Relaxed structures: P4/mmm TiAl(110) on Fm-3m Li3Sb(111)

7 cells of TiAl(110) on 6 of Li3Sb(111), with [1-1-2] along [10-1]; the film is strained by +3.2% and −5.0% in the plane and +0.9% along its normal. The learned potential PET-MAD placed the film on the substrate, for up to three pairs of terminations. DFT then relaxed up to 6 Å on each side of the interface, with the rest of the substrate held and the rest of the film rigid, and the same atoms of each slab alone.

The interface (42 Al, 108 Li, 36 Sb and 42 Ti atoms), relaxed in r2SCAN+rVV10:
228
Lattice="-9.2287 0 0 -2.3072 -11.9885 0 0 0 48" pbc="T T F"
Li -4.629 -8.006 7.348
Li -6.936 -4.01 7.348
Li -0.014 -0.013 7.348
Li -9.085 -10.578 7.772
Li -2.163 -6.582 7.772
Li -4.47 -2.586 7.772
Li -4.789 -10.763 7.88
Li -7.096 -6.767 7.88
Li -9.403 -2.771 7.88
Sb -2.381 -9.37 8.5
Sb -4.688 -5.374 8.5
Sb -6.995 -1.378 8.5
Sb -6.87 -9.3 8.759
Sb -9.177 -5.304 8.759
Sb -2.256 -1.308 8.759
Li -9.268 -8.023 9.384
Li -2.347 -4.027 9.384
Li -4.654 -0.03 9.384
Li -11.526 -11.984 9.786
Li -4.604 -7.988 9.786
Li -6.911 -3.992 9.786
Li -4.709 -10.715 10.587
Li -9.121 -10.611 10.638
Li -7.016 -6.719 10.587
Li -2.199 -6.615 10.638
Li -9.323 -2.723 10.587
Li -4.506 -2.619 10.638
Li -2.319 -9.338 11.448
Li -4.626 -5.342 11.448
Li -6.934 -1.346 11.448
Li -6.899 -9.314 11.548
Li -9.206 -5.318 11.548
Li -2.284 -1.322 11.548
Sb -9.229 -7.992 12.455
Sb -4.614 -7.992 12.455
Sb -6.921 -3.996 12.455
Sb -2.307 -3.996 12.455
Sb -4.614 0 12.455
Sb 0 0 12.455
Li -9.229 -10.656 13.396
Li -4.614 -10.656 13.396
Li -6.922 -6.66 13.396
Li -2.307 -6.66 13.396
Li -9.229 -2.664 13.396
Li -4.614 -2.664 13.396
Li -6.921 -9.324 14.338
Li -2.307 -9.324 14.338
Li -9.229 -5.328 14.338
Li -4.614 -5.328 14.338
Li -6.921 -1.332 14.338
Li -2.307 -1.332 14.338
Li -9.229 -7.992 15.28
Li -4.614 -7.992 15.28
Li -6.921 -3.996 15.28
Li -2.307 -3.996 15.28
Li -4.614 0 15.28
Li 0 0 15.28
Sb -9.229 -10.656 16.222
Sb -4.614 -10.656 16.222
Sb -6.922 -6.66 16.222
Sb -2.307 -6.66 16.222
Sb -9.229 -2.664 16.222
Sb -4.614 -2.664 16.222
Li -6.921 -9.324 17.164
Li -2.307 -9.324 17.164
Li -9.229 -5.328 17.164
Li -4.614 -5.328 17.164
Li -6.921 -1.332 17.164
Li -2.307 -1.332 17.164
Li -9.229 -7.992 18.106
Li -4.614 -7.992 18.106
Li -6.921 -3.996 18.106
Li -2.307 -3.996 18.106
Li -4.614 0 18.106
Li 0 0 18.106
Li -9.229 -10.656 19.048
Li -4.614 -10.656 19.048
Li -6.922 -6.66 19.048
Li -2.307 -6.66 19.048
Li -9.229 -2.664 19.048
Li -4.614 -2.664 19.048
Sb -6.921 -9.324 19.99
Sb -2.307 -9.324 19.99
Sb -9.229 -5.328 19.99
Sb -4.614 -5.328 19.99
Sb -6.921 -1.332 19.99
Sb -2.307 -1.332 19.99
Li -9.229 -7.992 20.932
Li -4.614 -7.992 20.932
Li -6.921 -3.996 20.932
Li -2.307 -3.996 20.932
Li -4.614 0 20.932
Li 0 0 20.932
Li -9.229 -10.656 21.874
Li -4.614 -10.656 21.874
Li -6.922 -6.66 21.874
Li -2.307 -6.66 21.874
Li -9.229 -2.664 21.874
Li -4.614 -2.664 21.874
Li -6.921 -9.324 22.816
Li -2.307 -9.324 22.816
Li -9.229 -5.328 22.816
Li -4.614 -5.328 22.816
Li -6.921 -1.332 22.816
Li -2.307 -1.332 22.816
Sb -4.634 -0.007 23.642
Sb -9.249 -7.969 23.656
Sb -2.296 -4.005 23.714
Sb -11.527 -11.972 23.816
Sb -4.604 -7.994 23.817
Sb -6.931 -3.981 23.775
Li -6.949 -6.663 24.626
Li -4.695 -10.684 24.659
Li -9.178 -10.591 24.689
Li -9.242 -2.638 24.704
Li -4.586 -2.642 24.663
Li -2.315 -6.65 24.77
Li -2.442 -9.522 25.584
Li -4.777 -5.328 25.633
Li -6.957 -1.338 25.627
Li -9.073 -5.252 25.683
Li -2.183 -1.243 25.748
Li -6.812 -9.182 25.775
Li -6.919 -11.922 26.277
Li -9.306 -7.958 26.283
Li -2.304 -4.001 26.395
Li -6.948 -3.928 26.759
Li -4.546 -7.939 26.946
Li -11.472 -11.963 26.953
Sb -6.97 -6.63 27.417
Sb -4.637 -2.584 27.449
Sb -4.672 -10.684 27.512
Sb -9.108 -10.515 27.533
Sb -9.286 -2.633 27.616
Sb -2.275 -6.547 27.84
Li -2.231 -9.442 28.408
Li -6.756 -9.195 28.438
Li -4.869 -5.296 28.404
Li -2.214 -1.221 28.427
Li -8.953 -5.205 28.512
Li -6.89 -1.462 28.483
Li -9.114 -7.877 28.603
Li -6.967 -11.948 28.661
Li -2.704 -3.816 28.756
Ti -6.965 -6.375 30.608
Ti -4.878 -2.845 30.584
Ti -8.921 -9.807 30.7
Ti -3.245 -7.969 30.708
Ti -8.7 -1.243 30.726
Ti -5.178 -11.389 30.777
Ti -1.285 -4.629 30.844
Al -7.711 -3.769 30.78
Al -2.452 -10.577 30.887
Al -6.094 -8.876 30.933
Al -9.7 -7.203 30.947
Al -4.106 -5.417 30.904
Al -2.178 -2.036 30.939
Al -5.816 -0.365 30.92
Al -5.116 -7.15 32.733
Al -6.762 -2.06 32.728
Ti -9.886 -11.477 32.809
Al -7.092 -10.603 32.755
Ti -4.27 -9.719 32.814
Al -10.702 -8.899 32.77
Ti -7.9 -8.037 32.844
Ti -2.306 -6.326 32.815
Al -8.685 -5.467 32.76
Ti -5.944 -4.593 32.783
Al -3.159 -3.741 32.773
Ti -9.514 -2.899 32.799
Ti -3.997 -1.185 32.829
Al -1.157 -0.32 32.778
Ti -5.281 -11.452 34.817
Al -2.469 -10.599 34.789
Ti -8.886 -9.751 34.826
Al -6.093 -8.882 34.79
Ti -3.303 -8.026 34.824
Al -9.72 -7.175 34.789
Ti -6.912 -6.312 34.825
Al -4.124 -5.458 34.779
Ti -1.308 -4.605 34.81
Al -7.737 -3.748 34.786
Ti -4.954 -2.895 34.825
Al -2.143 -2.036 34.783
Ti -8.57 -1.183 34.823
Al -5.776 -0.33 34.79
Ti -9.887 -11.456 36.79
Al -7.085 -10.598 36.792
Ti -4.284 -9.743 36.79
Al -10.711 -8.885 36.792
Ti -7.91 -8.03 36.79
Al -5.107 -7.172 36.792
Ti -2.306 -6.318 36.79
Al -8.733 -5.46 36.792
Ti -5.932 -4.605 36.79
Al -3.13 -3.747 36.792
Ti -9.558 -2.892 36.79
Al -6.756 -2.034 36.792
Ti -3.954 -1.18 36.79
Al -1.152 -0.322 36.792
Ti -5.273 -11.453 38.776
Al -2.472 -10.596 38.815
Ti -8.898 -9.74 38.776
Al -6.098 -8.883 38.815
Ti -3.295 -8.027 38.776
Al -9.723 -7.17 38.815
Ti -6.921 -6.315 38.776
Al -4.12 -5.458 38.815
Ti -1.317 -4.602 38.776
Al -7.746 -3.745 38.815
Ti -4.943 -2.889 38.776
Al -2.142 -2.033 38.815
Ti -8.569 -1.177 38.776
Al -5.768 -0.32 38.815
Ti -9.891 -11.454 40.769
Al -7.088 -10.597 40.752
Ti -4.288 -9.742 40.769
Al -10.714 -8.884 40.752
Ti -7.914 -8.029 40.769
Al -5.11 -7.171 40.752
Ti -2.311 -6.316 40.769
Al -8.736 -5.459 40.752
Ti -5.936 -4.604 40.769
Al -3.133 -3.746 40.752
Ti -9.562 -2.891 40.769
Al -6.758 -2.034 40.752
Ti -3.959 -1.178 40.769
Al -1.155 -0.321 40.752

The strained slab of P4/mmm TiAl(110) alone (42 Al and 42 Ti atoms), relaxed in r2SCAN+rVV10:
84
Lattice="-9.2287 0 0 -2.3072 -11.9885 0 0 0 23.04" pbc="T T F"
Al -2.481 -10.58 6.543
Al -6.107 -8.867 6.543
Al -9.733 -7.154 6.543
Al -4.129 -5.442 6.543
Al -7.755 -3.729 6.542
Al -2.152 -2.017 6.543
Al -5.778 -0.304 6.542
Ti -5.283 -11.436 6.554
Ti -8.909 -9.723 6.554
Ti -3.306 -8.011 6.554
Ti -6.931 -6.298 6.554
Ti -1.328 -4.585 6.554
Ti -4.954 -2.873 6.554
Ti -8.581 -1.161 6.554
Ti -9.896 -11.436 8.544
Al -7.095 -10.58 8.482
Ti -4.295 -9.723 8.544
Al -10.721 -8.867 8.482
Ti -7.919 -8.011 8.544
Al -5.118 -7.154 8.482
Ti -2.316 -6.298 8.544
Al -8.743 -5.442 8.482
Ti -5.942 -4.585 8.544
Al -3.14 -3.729 8.482
Ti -9.566 -2.873 8.544
Al -6.766 -2.017 8.482
Ti -3.966 -1.16 8.544
Al -1.163 -0.304 8.482
Ti -5.283 -11.436 10.535
Al -2.481 -10.58 10.517
Ti -8.907 -9.724 10.535
Al -6.106 -8.867 10.518
Ti -3.305 -8.011 10.535
Al -9.732 -7.155 10.517
Ti -6.93 -6.298 10.535
Al -4.128 -5.442 10.517
Ti -1.327 -4.586 10.535
Al -7.754 -3.729 10.518
Ti -4.953 -2.873 10.535
Al -2.151 -2.017 10.517
Ti -8.578 -1.161 10.535
Al -5.777 -0.304 10.518
Ti -9.896 -11.437 12.506
Al -7.094 -10.579 12.508
Ti -4.293 -9.724 12.506
Al -10.72 -8.867 12.508
Ti -7.919 -8.012 12.506
Al -5.117 -7.154 12.508
Ti -2.315 -6.299 12.506
Al -8.742 -5.441 12.508
Ti -5.941 -4.586 12.506
Al -3.139 -3.729 12.508
Ti -9.567 -2.874 12.506
Al -6.765 -2.016 12.508
Ti -3.963 -1.161 12.506
Al -1.161 -0.303 12.508
Ti -5.282 -11.434 14.492
Al -2.481 -10.577 14.53
Ti -8.907 -9.721 14.492
Al -6.107 -8.864 14.53
Ti -3.304 -8.009 14.492
Al -9.732 -7.152 14.53
Ti -6.93 -6.296 14.492
Al -4.129 -5.439 14.53
Ti -1.327 -4.583 14.492
Al -7.755 -3.727 14.53
Ti -4.952 -2.871 14.492
Al -2.151 -2.014 14.53
Ti -8.578 -1.158 14.492
Al -5.777 -0.301 14.53
Ti -9.9 -11.436 16.484
Al -7.097 -10.578 16.467
Ti -4.297 -9.723 16.484
Al -10.723 -8.866 16.467
Ti -7.923 -8.01 16.484
Al -5.12 -7.153 16.467
Ti -2.32 -6.298 16.484
Al -8.745 -5.44 16.467
Ti -5.945 -4.585 16.484
Al -3.142 -3.728 16.467
Ti -9.571 -2.872 16.484
Al -6.768 -2.015 16.467
Ti -3.968 -1.16 16.484
Al -1.164 -0.302 16.467
